Relaxed surfaces of NaGaSe2 (I-42d)

Miller indices refer to the conventional cell with roughly a = 6.6 Å, c = 9.6 Å. A slab's termination, or an adsorbate's site, needn't be the most stable one. Unless it was free, the lattice is the bulk crystal's, which may come from another functional.

A (101) slab (6 Ga, 6 Na and 12 Se atoms), relaxed in r2SCAN+rVV10 with the first 10 atoms held:
24
Lattice="6.6525 0 0 -3.3262 5.7218 0 0 0 30.0731" pbc="T T F"
Na 3.326 1.894 11.837
Se -1.663 5.481 12.823
Ga 0 3.788 13.19
Se 5.369 1.874 13.867
Ga 3.326 5.682 14.544
Se 1.663 3.989 14.911
Na 3.326 1.855 15.897
Se -2.043 5.663 16.574
Na 0 3.749 17.25
Se 4.989 1.614 18.236
Se 1.82 3.958 7.497
Se 1.922 0.102 8.395
Ga 2.989 2.17 8.376
Ga 0.015 4.017 9.07
Se 5.081 2.177 9.404
Na 3.281 5.668 10.424
Se 1.25 3.799 11.146
Ga 3.334 5.643 18.592
Se 2.066 3.712 19.318
Ga 3.391 1.787 20.104
Se 1.662 0.088 20.314
Na -0.374 3.142 20.678
Na 2.733 5.13 22.005
Se 4.349 1.887 22.219

A (102) slab (12 Ga, 12 Na and 24 Se atoms), relaxed in r2SCAN+rVV10 with the first 16 atoms held:
48
Lattice="6.6525 0 0 0 16.2396 0 0 0 24.7916" pbc="T T F"
Se 4.989 13.13 11.224
Se 5.369 0.64 11.442
Ga 0 2.669 11.442
Na 0 6.729 11.442
Se 4.61 8.759 11.442
Na 0 10.789 11.442
Ga 0 14.849 11.442
Se 4.989 4.388 11.66
Se 1.663 2.285 13.132
Ga 3.326 4.004 13.349
Se 2.043 6.034 13.349
Ga 3.326 8.064 13.349
Na 3.326 12.124 13.349
Se 1.283 14.154 13.349
Na 3.326 16.184 13.349
Se 1.663 9.783 13.567
Se 4.614 2.482 7.196
Se 5.327 6.102 7.547
Se 4.377 14.432 7.481
Na 6.345 0.265 7.857
Se 5.15 9.957 7.922
Ga 6.06 3.918 8.125
Na 6.506 12.738 8.238
Ga 6.392 8.039 8.298
Na 3.425 0.914 9.211
Se 1.823 7.686 9.247
Se 1.236 3.225 9.441
Na 3.277 5.194 9.378
Ga 3.443 13.571 9.399
Ga 3.377 9.563 9.53
Se 2.098 11.534 9.609
Se 1.537 15.113 9.658
Se 4.864 7.8 15.134
Se 5.425 11.38 15.183
Ga 0.051 13.35 15.262
Na 6.603 1.48 15.414
Se 4.563 3.449 15.351
Ga 0.117 9.343 15.393
Se 5.149 15.228 15.544
Na 0.099 5.76 15.58
Ga 3.066 14.874 16.493
Na 3.18 10.176 16.554
Ga 2.733 2.756 16.667
Na 3.019 6.409 16.935
Se 1.824 12.956 16.87
Se 2.001 0.571 17.245
Se 1.051 8.481 17.311
Se 1.288 4.191 17.596
